Relaxed surfaces of NiGe2 (Cmce)

Miller indices refer to the conventional cell with roughly a = 10.8 Å, b = 5.7 Å, c = 5.7 Å. A slab's termination, or an adsorbate's site, needn't be the most stable one. Unless it was free, the lattice is the bulk crystal's, which may come from another functional.

A (110) slab (24 Ge and 12 Ni atoms), relaxed in r2SCAN:
36
Lattice="5.7306 0 0 0 6.1179 0 0 0 28.2198" pbc="T T F"
Ge 4.489 2.177 6.934
Ni 2.89 0.556 7.567
Ge 4.407 4.814 7.722
Ge 1.342 4.856 7.761
Ge 0.852 1.516 8.287
Ni 2.786 2.99 8.485
Ge 3.881 1.086 9.568
Ni 0.012 5.673 9.794
Ge 1.418 3.731 10.292
Ge 4.291 3.715 10.308
Ni 0.047 1.802 10.941
Ge 1.996 0.27 11.037
Ge 4.859 5.887 12.074
Ni 2.896 4.382 12.246
Ge 1.48 2.437 12.818
Ge 4.332 2.423 12.876
Ni 2.912 0.476 13.436
Ge 0.942 5.088 13.618
Ge 3.808 4.575 14.601
Ni 0.046 3.07 14.784
Ge 1.467 1.122 15.344
Ge 4.346 1.109 15.402
Ni 0.031 5.281 15.974
Ge 1.994 3.777 16.146
Ge 4.862 3.276 17.183
Ni 2.912 1.744 17.278
Ge 1.426 5.948 17.911
Ge 4.283 5.933 17.928
Ni 2.877 3.99 18.426
Ge 1.015 2.459 18.652
Ni 5.652 0.556 19.735
Ge 3.717 2.029 19.933
Ge 1.542 4.85 20.498
Ge 4.207 4.808 20.459
Ni 0.025 2.99 20.652
Ge 1.624 1.369 21.286

A (111) slab (24 Ge and 12 Ni atoms), relaxed in r2SCAN:
36
Lattice="6.1179 0 0 -2.6924 7.6508 0 0 0 25.3857" pbc="T T F"
Ge 2.725 7.537 7.01
Ge 4.19 1.821 7.911
Ge 1.619 0.595 7.975
Ge 0.316 4.422 7.998
Ni 0.894 6.836 8.574
Ni 2.201 2.901 8.654
Ni 4.49 3.699 9.408
Ge 2.491 5.173 9.442
Ni 3.124 7.551 9.521
Ge 0.272 2.233 9.827
Ge -1.037 6.09 9.781
Ge 3.803 0.028 10.814
Ge 2.983 2.384 10.841
Ge -0.972 3.948 11.73
Ge 0.355 0.159 11.813
Ge 1.692 4.91 11.883
Ni 0.969 2.513 12.231
Ni -0.369 6.309 12.201
Ni 3.19 3.27 13.155
Ni 1.835 7.124 13.185
Ge 2.466 0.873 13.503
Ge 3.803 5.623 13.573
Ge 5.131 1.835 13.656
Ge 1.176 3.399 14.545
Ge 0.356 5.755 14.571
Ge 3.886 3.55 15.559
Ge 2.504 7.343 15.605
Ge 1.668 0.609 15.943
Ni -1.658 5.882 15.864
Ni -0.332 2.083 15.977
Ni 1.958 2.882 16.731
Ni 0.573 6.597 16.812
Ge 3.843 1.361 17.387
Ge 2.539 5.187 17.41
Ge -0.031 3.962 17.475
Ge -1.259 5.897 18.376

A (101) slab (40 Ge and 20 Ni atoms), relaxed in r2SCAN:
60
Lattice="5.7396 0 0 0 12.2315 0 0 0 25.6916" pbc="T T F"
Ge 1.327 1.217 6.949
Ge 4.413 7.333 6.949
Ni 2.97 2.83 7.59
Ni 2.77 8.946 7.59
Ge 4.457 4.715 7.708
Ge 1.283 10.831 7.708
Ge 1.415 4.643 7.811
Ge 4.324 10.758 7.811
Ge 4.966 1.818 8.34
Ge 0.773 7.934 8.34
Ni 2.991 0.419 8.543
Ni 2.749 6.535 8.543
Ge 1.894 2.369 9.565
Ge 3.846 8.484 9.565
Ni 5.716 3.846 9.791
Ni 0.024 9.962 9.791
Ge 1.355 5.783 10.348
Ge 4.252 5.796 10.293
Ge 1.488 11.912 10.293
Ge 4.385 11.899 10.348
Ni 5.733 1.601 10.922
Ni 0.006 7.716 10.922
Ge 3.762 3.123 11.073
Ge 1.978 9.238 11.073
Ge 0.907 3.634 12.074
Ge 4.832 9.749 12.074
Ni 2.881 5.14 12.25
Ni 2.859 11.256 12.25
Ge 1.397 0.969 12.846
Ge 4.259 0.969 12.846
Ge 1.481 7.085 12.846
Ge 4.343 7.085 12.846
Ni 2.859 2.914 13.442
Ni 2.881 9.03 13.442
Ge 4.832 4.421 13.618
Ge 0.907 10.537 13.618
Ge 1.978 4.932 14.618
Ge 3.762 11.048 14.618
Ni 5.733 0.338 14.769
Ni 0.006 6.454 14.769
Ge 4.385 2.272 15.344
Ge 1.355 8.387 15.344
Ge 1.488 2.259 15.399
Ge 4.252 8.374 15.399
Ni 0.024 4.209 15.9
Ni 5.716 10.324 15.9
Ge 3.846 5.686 16.126
Ge 1.894 11.802 16.126
Ni 2.991 1.52 17.149
Ni 2.749 7.635 17.149
Ge 4.966 0.121 17.352
Ge 0.773 6.237 17.352
Ge 4.324 3.412 17.88
Ge 1.415 9.528 17.88
Ge 1.283 3.339 17.983
Ge 4.457 9.455 17.983
Ni 2.77 5.224 18.102
Ni 2.97 11.34 18.102
Ge 1.327 0.722 18.743
Ge 4.413 6.838 18.743

A (311) slab (32 Ge and 16 Ni atoms), relaxed in r2SCAN:
48
Lattice="8.1107 0 0 -2.0182 8.1361 0 0 0 23.7357" pbc="T T F"
Ge 6.111 6.834 6.966
Ge 6.076 2.24 7.076
Ge 2.018 2.279 7.192
Ni 4.126 7.96 7.635
Ge 3.396 5.651 7.737
Ni -0.051 7.976 7.666
Ge 0.652 5.659 7.764
Ge 4.073 0.827 8.345
Ni -0.02 3.345 8.277
Ni 4.05 3.332 8.262
Ge 6.069 4.656 8.362
Ge -0.023 0.935 8.501
Ge 2.028 3.589 9.61
Ge 0.037 7.404 9.911
Ge 4.03 7.398 9.909
Ni 0.02 4.943 10.193
Ni 4.04 4.968 10.152
Ge 4.809 2.598 10.44
Ge 7.334 2.649 10.533
Ni 0.003 0.3 10.908
Ni 4.056 0.305 10.903
Ge 6.102 5.934 11.126
Ge 2.003 5.936 11.222
Ge 2.035 1.692 11.334
Ge 6.05 0.532 12.401
Ge 4.064 4.424 12.513
Ge -0.035 4.426 12.609
Ni -0.028 1.924 12.828
Ni 4.029 1.919 12.833
Ge -1.266 7.711 13.203
Ge 1.258 7.762 13.296
Ni 6.047 5.417 13.543
Ni 2.027 5.392 13.584
Ge 2.038 2.962 13.826
Ge 6.03 2.956 13.825
Ge 4.04 6.771 14.126
Ge -0.003 1.29 15.234
Ge 4.013 1.397 15.391
Ge -0.001 5.704 15.374
Ni 2.017 7.028 15.474
Ni 6.087 7.015 15.459
Ge 2.671 4.71 15.999
Ge 5.415 4.702 15.972
Ni 1.941 2.4 16.101
Ni 6.118 2.384 16.07
Ge 4.049 8.081 16.544
Ge -0.009 8.121 16.66
Ge -0.044 3.526 16.769

A (201) slab (24 Ge and 12 Ni atoms), relaxed in r2SCAN:
36
Lattice="5.7396 0 0 -2.8698 7.8761 0 0 0 24.5421" pbc="T T F"
Ge 4.491 3.059 7.14
Ge 1.426 7.125 7.301
Ge -1.496 7.169 7.253
Ni 2.924 1.3 7.47
Ge 1.712 3.451 7.524
Ni -0.05 5.114 7.599
Ge 3.632 4.934 8.802
Ge 1.419 1.296 9.287
Ge 4.357 1.287 9.347
Ni -0.014 3.314 9.408
Ni 2.853 7.154 9.459
Ge 0.881 5.631 9.667
Ge -0.9 6.898 10.93
Ni 2.864 5.375 11.205
Ni 2.855 1.313 11.336
Ge 1.418 3.359 11.318
Ge 4.246 3.373 11.313
Ge 1.974 7.694 11.673
Ge 0.895 1.109 12.869
Ge -1.376 5.43 13.229
Ge 1.452 5.443 13.224
Ni 0.015 7.49 13.206
Ni 0.006 3.428 13.337
Ge 3.77 1.904 13.612
Ge 1.989 3.171 14.875
Ni 0.017 1.649 15.083
Ni 2.884 5.489 15.134
Ge -1.487 7.515 15.195
Ge 1.451 7.506 15.255
Ge -0.762 3.868 15.74
Ni 2.92 3.689 16.943
Ge 1.158 5.351 17.018
Ni -0.055 7.502 17.073
Ge 1.444 1.677 17.241
Ge 4.366 1.633 17.289
Ge -1.621 5.743 17.402

A (112) slab (40 Ge and 20 Ni atoms), relaxed in r2SCAN with the first 20 atoms held:
60
Lattice="6.1179 0 0 0.7331 11.6455 0 0 0 26.1773" pbc="T T F"
Ge 2.496 3.559 10.825
Ni 4.529 2.103 11.034
Ge 1.149 6.291 11.141
Ni 4.402 9.112 11.704
Ge 0.381 0.864 11.979
Ge 3.777 6.735 12.006
Ni 6.608 10.132 12.281
Ge 3.009 1.307 12.844
Ni 5.748 5.495 12.951
Ge 5.153 3.07 13.226
Ge 1.663 4.04 13.16
Ge 5.921 7.971 13.32
Ge 2.431 8.941 13.253
Ni 1.836 6.515 13.528
Ge 4.575 10.704 13.635
Ni 0.976 1.879 14.198
Ge 3.807 5.276 14.473
Ge 1.085 11.147 14.5
Ni 3.182 2.899 14.775
Ge 6.435 5.72 15.338
Ge 0.26 3.546 7.239
Ge 3.775 9.416 7.189
Ge 2.726 4.511 7.637
Ni 5.869 1.248 7.763
Ge 1.603 6.827 7.966
Ge 2.488 11.61 8.145
Ge 5.1 5.768 8.215
Ni 5.682 8.147 8.186
Ge 5.969 10.627 8.173
Ge 3.758 1.888 8.564
Ni 1.827 9.195 8.683
Ni 0.905 4.704 9.389
Ge 3.747 8.014 9.54
Ge 0.39 2.351 9.667
Ni 3.141 5.713 9.865
Ni 2.349 1.047 10.447
Ge 6.418 8.518 10.414
Ge 5.108 11.247 10.519
Ge 2.459 10.316 10.71
Ge 5.073 4.535 10.778
Ni 3.04 9.953 15.422
Ge 5.122 1.748 15.739
Ge 2.508 7.529 15.685
Ge 5.087 8.563 15.725
Ge 2.519 0.788 15.867
Ni 5.292 10.966 15.957
Ge 1.206 3.493 16.074
Ni 4.46 6.361 16.534
Ge 3.791 4.043 17.06
Ni 0.566 7.328 17.101
Ge 1.125 9.614 17.063
Ni 5.742 2.892 17.748
Ni 2.439 11.365 17.692
Ge 5.525 0.46 18.118
Ge 2.531 6.338 18.171
Ge 4.41 10.347 18.235
Ni 1.785 4.07 18.253
Ge 5.911 5.324 18.467
Ge 1.679 1.793 18.631
Ge 4.749 7.56 18.797

A (221) slab (40 Ge and 20 Ni atoms), relaxed in r2SCAN:
60
Lattice="6.1179 0 0 -2.6924 12.5321 0 0 0 24.4979" pbc="T T F"
Ge 3.804 8.349 7.111
Ge 1.574 4.931 7.175
Ge 0.103 11.115 7.163
Ge 4.16 5.762 7.323
Ni 0.87 0.097 7.398
Ge 5.15 1.682 7.439
Ni 3.474 3.428 7.387
Ge 2.698 10.975 7.748
Ge 1.546 2.316 8.106
Ge 0.222 8.603 8.097
Ni -0.379 3.975 8.257
Ni 2.138 7.02 8.394
Ge 0.231 5.978 9.378
Ni 4.452 7.492 9.383
Ni 0.934 10.706 9.49
Ge -0.961 12.219 9.477
Ge 4.382 0.549 9.662
Ge 3.791 3.51 9.662
Ge 2.487 8.881 9.872
Ge 2.961 5.78 10.269
Ge 0.349 3.351 10.488
Ge -1.01 9.592 10.505
Ni 3.181 11.19 10.478
Ni 2.297 1.794 10.574
Ge 0.336 0.733 11.668
Ni 4.533 2.281 11.657
Ni 0.977 5.446 11.689
Ge -0.977 6.991 11.671
Ge 1.144 10.829 11.907
Ge 1.697 7.842 12.11
Ge 2.462 3.55 12.388
Ge 3.015 0.563 12.591
Ge 5.136 4.401 12.827
Ni 3.181 5.946 12.809
Ni -0.375 9.11 12.841
Ge 3.823 10.659 12.83
Ni 1.861 9.598 13.924
Ni 0.978 0.201 14.019
Ge 5.168 1.8 13.993
Ge 3.809 8.041 14.01
Ge 1.197 5.611 14.229
Ge 1.672 2.511 14.626
Ge 0.367 7.882 14.836
Ge -0.223 10.843 14.836
Ni 3.224 0.686 15.007
Ge 2.427 11.705 15.021
Ni -0.294 3.899 15.115
Ge 3.928 5.414 15.12
Ni 2.02 4.371 16.104
Ni -1.58 7.417 16.241
Ge 3.937 2.789 16.4
Ge 2.613 9.076 16.392
Ge 1.461 0.416 16.75
Ni 0.685 7.964 17.111
Ge -0.991 9.709 17.059
Ni 3.288 11.294 17.1
Ge -0.001 5.63 17.175
Ge 4.056 0.277 17.335
Ge 2.585 6.461 17.323
Ge 0.354 3.043 17.387
